Relaxed crystal structures

MgNbRu2 (P4/mmm), relaxed in r2SCAN:
{"group": "P4/mmm", "cell": {"a": 3.136, "c": 6.247}, "sites": [["Mg", "1a", 0, 0, 0], ["Nb", "1b", 0, 0, 0.5], ["Ru", "2h", 0.5, 0.5, 0.2606]]}

SrMgAg2 (P63/mmc), relaxed in MS2:
{"group": "P6_3/mmc", "cell": {"a": 4.74, "c": 10.561}, "sites": [["Sr", "2c", "1/3", "2/3", 0.25], ["Mg", "2a", 0, 0, 0], ["Ag", "4f", "1/3", "2/3", 0.553]]}

MgWRh2 (P4/mmm), relaxed in r2SCAN:
{"group": "P4/mmm", "cell": {"a": 2.869, "c": 7.168}, "sites": [["Mg", "1a", 0, 0, 0], ["W", "1b", 0, 0, 0.5], ["Rh", "2h", 0.5, 0.5, 0.2548]]}

MgWRh2 (Fm-3m), relaxed in r2SCAN:
{"group": "Fm-3m", "cell": {"a": 6.195}, "sites": [["Mg", "4a", 0, 0, 0], ["W", "4b", 0.5, 0.5, 0.5], ["Rh", "8c", 0.25, 0.25, 0.25]]}

MgWRh2 (I4/mmm), relaxed in r2SCAN:
{"group": "I4/mmm", "cell": {"a": 4.074, "c": 7.085}, "sites": [["Mg", "2a", 0, 0, 0], ["W", "2b", 0, 0, 0.5], ["Rh", "4d", 0, 0.5, 0.25]]}

YMgIn2 (I-42m), relaxed in r2SCAN:
{"group": "I-42m", "cell": {"a": 8.04, "c": 12.406}, "sites": [["Y", "4d", 0, 0.5, 0.25], ["Y", "4e", 0, 0, 0.1677], ["Mg", "8i", 0.1666, 0.1666, 0.3884], ["In", "8f", 0.314, 0, 0], ["In", "8i", 0.2024, 0.2024, 0.6566]]}
